Relaxed crystal structures

MgPdC (Pmmn), relaxed in r2SCAN:
{"group": "Pmmn", "origin": 2, "cell": {"a": 2.66, "b": 4.191, "c": 15.571}, "sites": [["Mg", "2a", 0.25, 0.25, 0.0569], ["Mg", "2a", 0.25, 0.25, 0.7054], ["Pd", "2a", 0.25, 0.25, 0.2292], ["Pd", "2a", 0.25, 0.25, 0.8782], ["C", "4e", 0.25, 0.082, 0.5006]]}

MgPdC (P42/mmc), relaxed in r2SCAN:
{"group": "P4_2/mmc", "cell": {"a": 3.831, "c": 5.797}, "sites": [["Mg", "2e", 0, 0, 0.25], ["Pd", "2b", 0.5, 0.5, 0], ["C", "2c", 0, 0.5, 0]]}

MgPdC (P4/mmm), relaxed in r2SCAN:
{"group": "P4/mmm", "cell": {"a": 3.247, "c": 8.09}, "sites": [["Mg", "1c", 0.5, 0.5, 0], ["Mg", "1d", 0.5, 0.5, 0.5], ["Pd", "2g", 0, 0, 0.3265], ["C", "2g", 0, 0, 0.0788]]}

MgPdC (P3), relaxed in r2SCAN:
{"group": "P3", "cell": {"a": 4.33, "c": 59.785}, "sites": [["Mg", "1a", 0, 0, 0], ["Pd", "1b", "1/3", "2/3", 0.0183], ["Mg", "1c", "2/3", "1/3", 0.0309], ["Pd", "1a", 0, 0, 0.0472], ["Mg", "1b", "1/3", "2/3", 0.0632], ["Pd", "1c", "2/3", "1/3", 0.0781], ["Mg", "1a", 0, 0, 0.0939], ["Pd", "1b", "1/3", "2/3", 0.1096], ["Mg", "1c", "2/3", "1/3", 0.1251], ["Pd", "1a", 0, 0, 0.1407], ["Mg", "1b", "1/3", "2/3", 0.1564], ["Pd", "1c", "2/3", "1/3", 0.1718], ["Mg", "1a", 0, 0, 0.1876], ["Pd", "1b", "1/3", "2/3", 0.203], ["Mg", "1c", "2/3", "1/3", 0.2187], ["Pd", "1a", 0, 0, 0.2343], ["Mg", "1b", "1/3", "2/3", 0.2499], ["Pd", "1c", "2/3", "1/3", 0.2655], ["Mg", "1a", 0, 0, 0.2811], ["Pd", "1b", "1/3", "2/3", 0.2967], ["Mg", "1c", "2/3", "1/3", 0.3123], ["Pd", "1a", 0, 0, 0.3279], ["Mg", "1b", "1/3", "2/3", 0.3435], ["Pd", "1c", "2/3", "1/3", 0.3591], ["Mg", "1a", 0, 0, 0.3747], ["Pd", "1b", "1/3", "2/3", 0.3903], ["Mg", "1c", "2/3", "1/3", 0.4059], ["Pd", "1a", 0, 0, 0.4215], ["Mg", "1b", "1/3", "2/3", 0.4371], ["Pd", "1c", "2/3", "1/3", 0.4527], ["Mg", "1a", 0, 0, 0.4683], ["Pd", "1b", "1/3", "2/3", 0.4838], ["Mg", "1c", "2/3", "1/3", 0.4995], ["Pd", "1a", 0, 0, 0.5152], ["Mg", "1b", "1/3", "2/3", 0.5306], ["Pd", "1c", "2/3", "1/3", 0.5463], ["Mg", "1a", 0, 0, 0.5619], ["Pd", "1b", "1/3", "2/3", 0.5775], ["Mg", "1c", "2/3", "1/3", 0.5931], ["Pd", "1a", 0, 0, 0.6087], ["Mg", "1b", "1/3", "2/3", 0.6242], ["Pd", "1c", "2/3", "1/3", 0.6399], ["Mg", "1a", 0, 0, 0.6556], ["Pd", "1b", "1/3", "2/3", 0.6705], ["Mg", "1c", "2/3", "1/3", 0.6866], ["Pd", "1a", 0, 0, 0.7022], ["Mg", "1b", "1/3", "2/3", 0.7183], ["Pd", "1c", "2/3", "1/3", 0.7308], ["C", "1a", 0, 0, 0.7742], ["C", "1b", "1/3", "2/3", 0.7742], ["C", "1c", "2/3", "1/3", 0.7731], ["C", "3d", 0.3319, -0.0013, 0.7739], ["C", "3d", 0.3333, 0, 0.8331], ["C", "3d", 0.6667, 0, 0.8331], ["C", "1a", 0, 0, 0.8922], ["C", "1b", "1/3", "2/3", 0.8922], ["C", "1c", "2/3", "1/3", 0.8922], ["C", "3d", 0.3333, 0, 0.8922], ["C", "3d", 0.3332, 0, 0.9512], ["C", "3d", 0.6669, 0, 0.9512]]}

MgPdC (P1), relaxed in r2SCAN:
{"group": "P1", "cell": {"a": 4.33, "b": 4.33, "c": 59.694, "alpha": 90.69, "beta": 88.62, "gamma": 120}, "sites": [["Mg", "1a", 0.02, 0.04, 0], ["Pd", "1a", 0.3472, 0.7067, 0.0184], ["Mg", "1a", 0.6764, 0.3734, 0.031], ["Pd", "1a", 0.0043, 0.04, 0.0473], ["Mg", "1a", 0.3323, 0.7067, 0.0634], ["Pd", "1a", 0.6607, 0.3734, 0.0782], ["Mg", "1a", -0.0112, 0.04, 0.0941], ["Pd", "1a", 0.3169, 0.7067, 0.1099], ["Mg", "1a", 0.6451, 0.3734, 0.1253], ["Pd", "1a", -0.0267, 0.0401, 0.141], ["Mg", "1a", 0.3014, 0.7067, 0.1567], ["Pd", "1a", 0.6296, 0.3734, 0.1722], ["Mg", "1a", -0.0423, 0.0401, 0.1879], ["Pd", "1a", 0.2859, 0.7068, 0.2034], ["Mg", "1a", 0.614, 0.3734, 0.2191], ["Pd", "1a", -0.0578, 0.0401, 0.2348], ["Mg", "1a", 0.2704, 0.7068, 0.2503], ["Pd", "1a", 0.5985, 0.3735, 0.266], ["Mg", "1a", -0.0733, 0.0401, 0.2816], ["Pd", "1a", 0.2548, 0.7068, 0.2972], ["Mg", "1a", 0.583, 0.3735, 0.3129], ["Pd", "1a", -0.0888, 0.0402, 0.3285], ["Mg", "1a", 0.2393, 0.7069, 0.3441], ["Pd", "1a", 0.5675, 0.3735, 0.3597], ["Mg", "1a", -0.1043, 0.0402, 0.3753], ["Pd", "1a", 0.2238, 0.7069, 0.3909], ["Mg", "1a", 0.552, 0.3736, 0.4066], ["Pd", "1a", -0.1198, 0.0403, 0.4222], ["Mg", "1a", 0.2083, 0.707, 0.4379], ["Pd", "1a", 0.5365, 0.3737, 0.4534], ["Mg", "1a", -0.1353, 0.0403, 0.4691], ["Pd", "1a", 0.1929, 0.707, 0.4847], ["Mg", "1a", 0.521, 0.3737, 0.5003], ["Pd", "1a", -0.1508, 0.0404, 0.516], ["Mg", "1a", 0.1774, 0.7071, 0.5316], ["Pd", "1a", 0.5055, 0.3737, 0.5473], ["Mg", "1a", -0.1663, 0.0404, 0.5628], ["Pd", "1a", 0.1618, 0.7071, 0.5785], ["Mg", "1a", 0.49, 0.3738, 0.5941], ["Pd", "1a", -0.1819, 0.0405, 0.6098], ["Mg", "1a", 0.1463, 0.7071, 0.6253], ["Pd", "1a", 0.4745, 0.3738, 0.641], ["Mg", "1a", -0.1974, 0.0405, 0.6568], ["Pd", "1a", 0.131, 0.7072, 0.6717], ["Mg", "1a", 0.459, 0.3739, 0.6878], ["Pd", "1a", -0.2129, 0.0405, 0.7034], ["Mg", "1a", 0.1151, 0.7072, 0.7196], ["Pd", "1a", 0.4443, 0.3739, 0.732], ["C", "1a", 0.7631, 0.0406, 0.7755], ["C", "1a", 0.0965, 0.7073, 0.7755], ["C", "1a", 0.4302, 0.374, 0.7744], ["C", "1a", 0.0951, 0.0394, 0.7752], ["C", "1a", 0.7645, 0.3738, 0.7752], ["C", "1a", 0.4301, 0.7088, 0.7752], ["C", "1a", 0.0764, 0.0411, 0.8345], ["C", "1a", 0.743, 0.3744, 0.8345], ["C", "1a", 0.4097, 0.7077, 0.8345], ["C", "1a", 0.4097, 0.0411, 0.8345], ["C", "1a", 0.743, 0.7077, 0.8345], ["C", "1a", 0.0764, 0.3744, 0.8345], ["C", "1a", 0.7227, 0.0405, 0.8938], ["C", "1a", 0.056, 0.7071, 0.8938], ["C", "1a", 0.3894, 0.3738, 0.8938], ["C", "1a", 0.056, 0.0405, 0.8938], ["C", "1a", 0.7227, 0.3738, 0.8938], ["C", "1a", 0.3894, 0.7071, 0.8938], ["C", "1a", 0.0356, 0.0401, 0.9532], ["C", "1a", 0.7024, 0.3734, 0.9528], ["C", "1a", 0.3691, 0.7067, 0.9528], ["C", "1a", 0.3699, 0.04, 0.9529], ["C", "1a", 0.7015, 0.7059, 0.9529], ["C", "1a", 0.0358, 0.3743, 0.9529]]}

MgPdC (P-3), relaxed in r2SCAN:
{"group": "P-3", "cell": {"a": 4.327, "c": 60.165}, "sites": [["Pd", "2d", "1/3", "2/3", 0.0096], ["Mg", "2c", 0, 0, 0.0237], ["Pd", "2d", "2/3", "1/3", 0.0396], ["Mg", "2d", "1/3", "2/3", 0.0546], ["Pd", "2c", 0, 0, 0.0706], ["Mg", "2d", "2/3", "1/3", 0.0856], ["Pd", "2d", "1/3", "2/3", 0.1013], ["Mg", "2c", 0, 0, 0.1168], ["Pd", "2d", "2/3", "1/3", 0.1321], ["Mg", "2d", "1/3", "2/3", 0.1478], ["Pd", "2c", 0, 0, 0.1633], ["Mg", "2d", "2/3", "1/3", 0.1788], ["Pd", "2d", "1/3", "2/3", 0.1943], ["Mg", "2c", 0, 0, 0.2098], ["Pd", "2d", "2/3", "1/3", 0.2253], ["Mg", "2d", "1/3", "2/3", 0.2409], ["Pd", "2c", 0, 0, 0.2563], ["Mg", "2d", "2/3", "1/3", 0.2719], ["Pd", "2d", "1/3", "2/3", 0.2877], ["Mg", "2c", 0, 0, 0.3024], ["Pd", "2d", "2/3", "1/3", 0.3184], ["Mg", "2d", "1/3", "2/3", 0.3345], ["Pd", "2c", 0, 0, 0.347], ["Mg", "2d", "2/3", "1/3", 0.3653], ["C", "2c", 0, 0, 0.4123], ["C", "2d", "1/3", "2/3", 0.4122], ["C", "2d", "2/3", "1/3", 0.4118], ["C", "6g", 0.3324, -0.0009, 0.4121], ["C", "2c", 0, 0, 0.4706], ["C", "2d", "1/3", "2/3", 0.4706], ["C", "2d", "2/3", "1/3", 0.4706], ["C", "6g", 0.6667, 0, 0.4706]]}

MgPdC (P3), relaxed in r2SCAN:
{"group": "P3", "cell": {"a": 4.4, "c": 53.658}, "sites": [["Mg", "1a", 0, 0, 0.008], ["Pd", "1b", "1/3", "2/3", 0.0193], ["Mg", "1c", "2/3", "1/3", 0.0387], ["Pd", "1a", 0, 0, 0.057], ["Mg", "1b", "1/3", "2/3", 0.0726], ["Pd", "1c", "2/3", "1/3", 0.0903], ["Mg", "1a", 0, 0, 0.1077], ["Pd", "1b", "1/3", "2/3", 0.1244], ["Mg", "1c", "2/3", "1/3", 0.1417], ["Pd", "1a", 0, 0, 0.1588], ["Mg", "1b", "1/3", "2/3", 0.1759], ["Pd", "1c", "2/3", "1/3", 0.1931], ["Mg", "1a", 0, 0, 0.2103], ["Pd", "1b", "1/3", "2/3", 0.2273], ["Mg", "1c", "2/3", "1/3", 0.2445], ["Pd", "1a", 0, 0, 0.2617], ["Mg", "1b", "1/3", "2/3", 0.2788], ["Pd", "1c", "2/3", "1/3", 0.296], ["Mg", "1a", 0, 0, 0.3131], ["Pd", "1b", "1/3", "2/3", 0.3303], ["Mg", "1c", "2/3", "1/3", 0.3474], ["Pd", "1a", 0, 0, 0.3646], ["Mg", "1b", "1/3", "2/3", 0.3817], ["Pd", "1c", "2/3", "1/3", 0.3989], ["Mg", "1a", 0, 0, 0.416], ["Pd", "1b", "1/3", "2/3", 0.4331], ["Mg", "1c", "2/3", "1/3", 0.4503], ["Pd", "1a", 0, 0, 0.4675], ["Mg", "1b", "1/3", "2/3", 0.4846], ["Pd", "1c", "2/3", "1/3", 0.5017], ["Mg", "1a", 0, 0, 0.5189], ["Pd", "1b", "1/3", "2/3", 0.536], ["Mg", "1c", "2/3", "1/3", 0.5532], ["Pd", "1a", 0, 0, 0.5703], ["Mg", "1b", "1/3", "2/3", 0.5875], ["Pd", "1c", "2/3", "1/3", 0.6046], ["Mg", "1a", 0, 0, 0.6217], ["Pd", "1b", "1/3", "2/3", 0.639], ["Mg", "1c", "2/3", "1/3", 0.6559], ["Pd", "1a", 0, 0, 0.6732], ["Mg", "1b", "1/3", "2/3", 0.6905], ["Pd", "1c", "2/3", "1/3", 0.707], ["Mg", "1a", 0, 0, 0.7245], ["Pd", "1b", "1/3", "2/3", 0.7424], ["Mg", "1c", "2/3", "1/3", 0.7571], ["Pd", "1a", 0, 0, 0.7753], ["Mg", "1b", "1/3", "2/3", 0.7973], ["Pd", "1c", "2/3", "1/3", 0.8057], ["C", "1a", 0, 0, 0.8477], ["C", "1b", "1/3", "2/3", 0.8472], ["C", "1c", "2/3", "1/3", 0.8455], ["C", "3d", 0.334, 0.0009, 0.8543], ["C", "3d", 0.3338, 0.0002, 0.8843], ["C", "3d", 0.6669, 0, 0.8936], ["C", "3d", 0.667, 0.0002, 0.9232], ["C", "3d", 0.3339, -0.0012, 0.9325], ["C", "3d", 0.3325, -0.0013, 0.9625], ["C", "1a", 0, 0, 0.9697], ["C", "1b", "1/3", "2/3", 0.9719], ["C", "1c", "2/3", "1/3", 0.9686]]}

MgPdC (C2/m), relaxed in r2SCAN:
{"group": "C2/m", "cell": {"a": 7.493, "b": 4.324, "c": 45.829, "beta": 96.14}, "sites": [["Mg", "4i", 0.0205, 0, 0.5312], ["Mg", "4i", 0.1011, 0, 0.6542], ["Mg", "4i", 0.1815, 0, 0.7765], ["Mg", "4i", 0.0969, 0, 0.1404], ["Mg", "4i", 0.1784, 0, 0.2638], ["Mg", "4i", 0.2593, 0, 0.387], ["Mg", "4i", 0.3805, 0, 0.5721], ["Mg", "4i", 0.4614, 0, 0.6953], ["Mg", "4i", 0.5428, 0, 0.8189], ["Pd", "4i", 0.061, 0, 0.5933], ["Pd", "4i", 0.1413, 0, 0.7155], ["Pd", "4i", 0.2203, 0, 0.8355], ["Pd", "4i", 0.1379, 0, 0.2025], ["Pd", "4i", 0.2189, 0, 0.3254], ["Pd", "4i", 0.299, 0, 0.4476], ["Pd", "4i", 0.3416, 0, 0.5127], ["Pd", "4i", 0.421, 0, 0.6339], ["Pd", "4i", 0.5019, 0, 0.7569], ["C", "4g", 0, 0.3333, 0], ["C", "8j", 0.055, 0.1671, 0.0783], ["C", "8j", 0.1122, 0.3336, 0.922], ["C", "8j", 0.1667, 0.1667, 0], ["C", "8j", 0.2217, 0.3336, 0.078]]}
